Relaxed structures from a DFT study of CH2CHCH adsorbed on Si-terminated CoSi2(111)

They can include metastable forms and reference structures, such as a clean host or a free molecule. Learned potentials proposed many of the starting structures, and made any amorphous part.

A slab (C3Co36H4Si72), relaxed in rev-vdW-DF2 with the first 54 atoms held:
115
Lattice="11.3475 0 0 -5.6737 9.8272 0 0 0 27.5" pbc="T T F"
Si 0 2.184 6
Si 3.783 2.184 6
Si 7.565 2.184 6
Si -1.891 5.46 6
Si 1.891 5.46 6
Si 5.674 5.46 6
Si -3.782 8.735 6
Si 0 8.735 6
Si 3.783 8.735 6
Co 1.891 1.092 6.772
Co 5.674 1.092 6.772
Co 9.456 1.092 6.772
Co 0 4.368 6.772
Co 3.783 4.368 6.772
Co 7.565 4.368 6.772
Co -1.891 7.643 6.772
Co 1.891 7.643 6.772
Co 5.674 7.643 6.772
Si 0 0 7.544
Si 3.783 0 7.544
Si 7.565 0 7.544
Si -1.891 3.276 7.544
Si 1.891 3.276 7.544
Si 5.674 3.276 7.544
Si -3.783 6.552 7.544
Si 0 6.552 7.544
Si 3.783 6.552 7.544
Si 1.891 1.092 9.088
Si 5.674 1.092 9.088
Si 9.456 1.092 9.088
Si 0 4.368 9.088
Si 3.783 4.368 9.088
Si 7.565 4.368 9.088
Si -1.891 7.643 9.088
Si 1.891 7.643 9.088
Si 5.674 7.643 9.088
Co 0 0 9.861
Co 3.783 0 9.861
Co 7.565 0 9.861
Co -1.891 3.276 9.861
Co 1.891 3.276 9.861
Co 5.674 3.276 9.861
Co -3.783 6.552 9.861
Co 0 6.552 9.861
Co 3.783 6.552 9.861
Si 0 2.184 10.633
Si 3.783 2.184 10.633
Si 7.565 2.184 10.633
Si -1.891 5.46 10.633
Si 1.891 5.46 10.633
Si 5.674 5.46 10.633
Si -3.782 8.735 10.633
Si 0 8.735 10.633
Si 3.783 8.735 10.633
Si -1.863 3.282 12.196
Si 1.918 3.262 12.185
Si 5.707 3.259 12.186
Si -3.745 6.537 12.187
Si 0.02 6.545 12.181
Si 3.816 6.539 12.187
Si -5.637 9.8 12.19
Si -1.863 9.806 12.195
Si 1.903 9.802 12.194
Co 0.026 2.159 12.924
Co 3.807 2.177 12.927
Co 7.593 2.166 12.93
Co 5.708 5.443 12.937
Co 1.921 5.452 12.932
Co 3.806 8.722 12.922
Co -1.866 5.472 12.998
Co -3.748 8.713 12.952
Co 0.008 8.717 12.971
Si 1.916 1.072 13.7
Si 5.695 1.083 13.707
Si 9.475 1.075 13.695
Si 0.025 4.354 13.656
Si 3.803 4.36 13.694
Si 7.59 4.354 13.707
Si 1.906 7.631 13.698
Si 5.692 7.628 13.692
Si -1.873 7.645 13.803
Si 0.016 2.142 15.229
Si 3.802 2.194 15.222
Si 7.595 2.186 15.241
Si 1.922 5.439 15.243
Si 5.664 5.427 15.239
Si 3.798 8.708 15.231
Si -1.874 5.522 15.339
Si -3.78 8.693 15.262
Si 0.003 8.715 15.303
Co 0.021 4.322 15.914
Co 1.895 1.065 16.001
Co 5.718 1.103 16.01
Co 9.47 1.061 16.001
Co 3.791 4.349 16.009
Co 7.583 4.369 16.006
Co 1.901 7.626 15.992
Co 5.681 7.601 15.983
Co -1.887 7.74 16.204
Si 3.813 0.148 16.641
Si 9.469 3.247 16.622
Si 1.891 3.249 16.65
Si 5.691 3.278 16.677
Si 0.076 6.477 16.731
Si 3.784 6.543 16.67
Si 1.913 9.808 16.67
Si 5.673 9.795 16.667
Si 7.498 6.475 16.824
C -2.877 7.486 18.04
H -3.441 8.387 18.328
C -1.534 7.492 18.442
C -0.566 6.362 18.54
H -1.048 5.388 18.694
H -1.189 8.421 18.919
H 0.214 6.53 19.294

A slab (C3Co36H4Si72), relaxed in rev-vdW-DF2 with the first 54 atoms held:
115
Lattice="11.3475 0 0 -5.6737 9.8272 0 0 0 27.5" pbc="T T F"
Si 0 2.184 6
Si 3.783 2.184 6
Si 7.565 2.184 6
Si -1.891 5.46 6
Si 1.891 5.46 6
Si 5.674 5.46 6
Si -3.782 8.735 6
Si 0 8.735 6
Si 3.783 8.735 6
Co 1.891 1.092 6.772
Co 5.674 1.092 6.772
Co 9.456 1.092 6.772
Co 0 4.368 6.772
Co 3.783 4.368 6.772
Co 7.565 4.368 6.772
Co -1.891 7.643 6.772
Co 1.891 7.643 6.772
Co 5.674 7.643 6.772
Si 0 0 7.544
Si 3.783 0 7.544
Si 7.565 0 7.544
Si -1.891 3.276 7.544
Si 1.891 3.276 7.544
Si 5.674 3.276 7.544
Si -3.783 6.552 7.544
Si 0 6.552 7.544
Si 3.783 6.552 7.544
Si 1.891 1.092 9.088
Si 5.674 1.092 9.088
Si 9.456 1.092 9.088
Si 0 4.368 9.088
Si 3.783 4.368 9.088
Si 7.565 4.368 9.088
Si -1.891 7.643 9.088
Si 1.891 7.643 9.088
Si 5.674 7.643 9.088
Co 0 0 9.861
Co 3.783 0 9.861
Co 7.565 0 9.861
Co -1.891 3.276 9.861
Co 1.891 3.276 9.861
Co 5.674 3.276 9.861
Co -3.783 6.552 9.861
Co 0 6.552 9.861
Co 3.783 6.552 9.861
Si 0 2.184 10.633
Si 3.783 2.184 10.633
Si 7.565 2.184 10.633
Si -1.891 5.46 10.633
Si 1.891 5.46 10.633
Si 5.674 5.46 10.633
Si -3.782 8.735 10.633
Si 0 8.735 10.633
Si 3.783 8.735 10.633
Si -1.872 3.262 12.181
Si 1.921 3.271 12.184
Si 5.711 3.261 12.186
Si -3.752 6.529 12.198
Si 0.001 6.534 12.195
Si 3.832 6.534 12.19
Si -5.645 9.814 12.188
Si -1.862 9.814 12.188
Si 1.919 9.821 12.194
Co 0.03 2.175 12.931
Co 3.811 2.175 12.934
Co 1.915 5.466 12.907
Co -3.756 8.723 12.935
Co 0.019 8.722 12.94
Co 3.814 8.716 12.928
Co 7.588 2.177 12.967
Co -1.887 5.43 12.982
Co 5.717 5.433 12.959
Si 1.912 1.078 13.694
Si 5.691 1.087 13.709
Si 9.481 1.083 13.684
Si 0.025 4.36 13.679
Si 3.795 4.363 13.677
Si -1.874 7.627 13.712
Si 1.912 7.643 13.697
Si 5.699 7.623 13.707
Si 7.582 4.343 13.799
Si 0.052 2.181 15.237
Si 3.766 2.175 15.231
Si 1.915 5.491 15.207
Si -3.76 8.73 15.245
Si 3.814 8.735 15.238
Si 7.589 2.191 15.288
Si -1.906 5.397 15.32
Si 5.697 5.413 15.276
Si 0.012 8.753 15.256
Co 1.909 1.074 16.008
Co 5.673 1.13 16.014
Co 9.506 1.099 15.964
Co 0.058 4.392 15.956
Co 3.761 4.38 15.962
Co -1.866 7.623 16.013
Co 5.689 7.62 16.008
Co 1.911 7.663 16.003
Co 7.563 4.309 16.205
Si 7.586 0.013 16.635
Si 1.905 3.276 16.645
Si -3.768 6.594 16.65
Si 0.038 6.563 16.66
Si 3.781 6.555 16.661
Si -5.661 9.808 16.674
Si -1.875 9.819 16.676
Si -1.705 3.262 16.785
Si 5.478 3.264 16.834
H 7.664 2.208 18.033
C 6.639 4.045 18.071
C 7.803 3.282 18.23
H 6.439 4.978 18.609
C 9.186 3.574 18.66
H -1.947 4.614 18.94
H 9.627 2.843 19.349

A slab (C3Co36H4Si72), relaxed in rev-vdW-DF2 with the first 54 atoms held:
115
Lattice="11.3475 0 0 -5.6737 9.8272 0 0 0 27.5" pbc="T T F"
Si 0 2.184 6
Si 3.783 2.184 6
Si 7.565 2.184 6
Si -1.891 5.46 6
Si 1.891 5.46 6
Si 5.674 5.46 6
Si -3.782 8.735 6
Si 0 8.735 6
Si 3.783 8.735 6
Co 1.891 1.092 6.772
Co 5.674 1.092 6.772
Co 9.456 1.092 6.772
Co 0 4.368 6.772
Co 3.783 4.368 6.772
Co 7.565 4.368 6.772
Co -1.891 7.643 6.772
Co 1.891 7.643 6.772
Co 5.674 7.643 6.772
Si 0 0 7.544
Si 3.783 0 7.544
Si 7.565 0 7.544
Si -1.891 3.276 7.544
Si 1.891 3.276 7.544
Si 5.674 3.276 7.544
Si -3.783 6.552 7.544
Si 0 6.552 7.544
Si 3.783 6.552 7.544
Si 1.891 1.092 9.088
Si 5.674 1.092 9.088
Si 9.456 1.092 9.088
Si 0 4.368 9.088
Si 3.783 4.368 9.088
Si 7.565 4.368 9.088
Si -1.891 7.643 9.088
Si 1.891 7.643 9.088
Si 5.674 7.643 9.088
Co 0 0 9.861
Co 3.783 0 9.861
Co 7.565 0 9.861
Co -1.891 3.276 9.861
Co 1.891 3.276 9.861
Co 5.674 3.276 9.861
Co -3.783 6.552 9.861
Co 0 6.552 9.861
Co 3.783 6.552 9.861
Si 0 2.184 10.633
Si 3.783 2.184 10.633
Si 7.565 2.184 10.633
Si -1.891 5.46 10.633
Si 1.891 5.46 10.633
Si 5.674 5.46 10.633
Si -3.782 8.735 10.633
Si 0 8.735 10.633
Si 3.783 8.735 10.633
Si 3.812 0.009 12.195
Si -1.865 3.264 12.186
Si 1.925 3.271 12.182
Si 5.691 3.263 12.186
Si -3.763 6.523 12.19
Si 0.043 6.531 12.194
Si 3.811 6.532 12.195
Si -5.642 9.814 12.183
Si 1.914 9.815 12.188
Co 0.024 2.174 12.935
Co 7.583 2.172 12.934
Co -1.861 5.448 12.922
Co -3.754 8.71 12.923
Co 0.024 8.723 12.932
Co 3.808 8.731 12.926
Co 3.808 2.198 12.999
Co 1.932 5.444 12.972
Co 5.688 5.438 12.951
Si 1.91 1.078 13.658
Si 5.692 1.084 13.707
Si 9.475 1.086 13.693
Si 0.026 4.356 13.697
Si 7.587 4.355 13.694
Si -1.866 7.628 13.695
Si 1.912 7.636 13.706
Si 5.692 7.628 13.699
Si 3.804 4.371 13.804
Si 0.006 2.167 15.247
Si 7.611 2.156 15.236
Si -1.87 5.437 15.231
Si -3.759 8.696 15.229
Si 0.009 8.741 15.242
Si 3.802 8.748 15.221
Si 3.801 2.251 15.34
Si 1.925 5.443 15.305
Si 5.706 5.421 15.261
Co 1.903 1.047 15.916
Co 5.687 1.101 16.006
Co 9.479 1.076 16.008
Co 7.59 4.331 15.986
Co 0.024 4.354 15.991
Co -1.871 7.616 16.002
Co 5.705 7.622 16.001
Co 1.882 7.657 16.009
Co 3.811 4.467 16.204
Si 3.783 6.703 16.641
Si -1.878 9.801 16.621
Si 7.568 0.005 16.675
Si 1.84 3.201 16.733
Si -1.869 3.27 16.669
Si -3.757 6.522 16.666
Si 0.001 6.538 16.673
Si -5.652 9.805 16.65
Si 5.765 3.208 16.824
C 4.792 4.215 18.043
H 5.355 5.116 18.332
C 3.448 4.221 18.443
C 2.479 3.09 18.542
H 2.962 2.118 18.7
H 3.103 5.15 18.919
H 1.7 3.26 19.295

A slab (C3Co36H4Si72), relaxed in rev-vdW-DF2 with the first 54 atoms held:
115
Lattice="11.3475 0 0 -5.6737 9.8272 0 0 0 27.5" pbc="T T F"
Si 0 2.184 6
Si 3.783 2.184 6
Si 7.565 2.184 6
Si -1.891 5.46 6
Si 1.891 5.46 6
Si 5.674 5.46 6
Si -3.782 8.735 6
Si 0 8.735 6
Si 3.783 8.735 6
Co 1.891 1.092 6.772
Co 5.674 1.092 6.772
Co 9.456 1.092 6.772
Co 0 4.368 6.772
Co 3.783 4.368 6.772
Co 7.565 4.368 6.772
Co -1.891 7.643 6.772
Co 1.891 7.643 6.772
Co 5.674 7.643 6.772
Si 0 0 7.544
Si 3.783 0 7.544
Si 7.565 0 7.544
Si -1.891 3.276 7.544
Si 1.891 3.276 7.544
Si 5.674 3.276 7.544
Si -3.783 6.552 7.544
Si 0 6.552 7.544
Si 3.783 6.552 7.544
Si 1.891 1.092 9.088
Si 5.674 1.092 9.088
Si 9.456 1.092 9.088
Si 0 4.368 9.088
Si 3.783 4.368 9.088
Si 7.565 4.368 9.088
Si -1.891 7.643 9.088
Si 1.891 7.643 9.088
Si 5.674 7.643 9.088
Co 0 0 9.861
Co 3.783 0 9.861
Co 7.565 0 9.861
Co -1.891 3.276 9.861
Co 1.891 3.276 9.861
Co 5.674 3.276 9.861
Co -3.783 6.552 9.861
Co 0 6.552 9.861
Co 3.783 6.552 9.861
Si 0 2.184 10.633
Si 3.783 2.184 10.633
Si 7.565 2.184 10.633
Si -1.891 5.46 10.633
Si 1.891 5.46 10.633
Si 5.674 5.46 10.633
Si -3.782 8.735 10.633
Si 0 8.735 10.633
Si 3.783 8.735 10.633
Si -1.871 3.256 12.176
Si 1.921 3.257 12.19
Si 5.701 3.258 12.191
Si -3.753 6.535 12.189
Si 0.028 6.541 12.174
Si 3.813 6.543 12.189
Si -5.65 9.806 12.189
Si -1.862 9.808 12.192
Si 1.914 9.81 12.195
Co 0.021 2.159 12.937
Co 3.806 2.167 12.95
Co 5.697 5.449 12.934
Co 1.927 5.451 12.94
Co -3.763 8.721 12.941
Co 3.804 8.723 12.933
Co 7.586 2.169 12.956
Co -1.867 5.445 12.952
Co 0.021 8.719 12.967
Si 0.026 4.354 13.618
Si 1.909 1.078 13.703
Si 5.693 1.079 13.713
Si 9.473 1.081 13.709
Si 3.809 4.356 13.698
Si 7.585 4.36 13.692
Si -1.878 7.629 13.687
Si 1.91 7.632 13.709
Si 5.687 7.633 13.708
Si 5.692 5.46 15.244
Si 3.788 8.732 15.244
Si 0.001 2.142 15.257
Si 3.807 2.168 15.262
Si 7.581 2.172 15.283
Si -1.855 5.441 15.278
Si 1.95 5.468 15.257
Si -3.784 8.726 15.252
Si 0.019 8.713 15.301
Co 0.069 4.334 15.847
Co 1.898 1.072 16.012
Co 5.687 1.081 16.023
Co 9.462 1.092 16.013
Co 3.824 4.363 16.007
Co 7.583 4.361 15.981
Co -1.895 7.638 15.967
Co 1.904 7.633 16.012
Co 5.671 7.644 16.015
Si 1.936 3.263 16.597
Si 7.547 6.541 16.634
Si -1.849 3.316 16.723
Si 5.699 3.279 16.673
Si 0.016 6.477 16.703
Si 3.79 6.553 16.691
Si -1.892 9.82 16.662
Si 1.914 9.813 16.686
Si 5.662 9.82 16.688
C -0.507 6.171 18.482
H -0.332 3.123 18.635
C -1.282 3.685 18.559
C -1.095 5.088 19.047
H -0.422 7.061 19.122
H 9.342 3.157 19.204
H -1.487 5.24 20.062
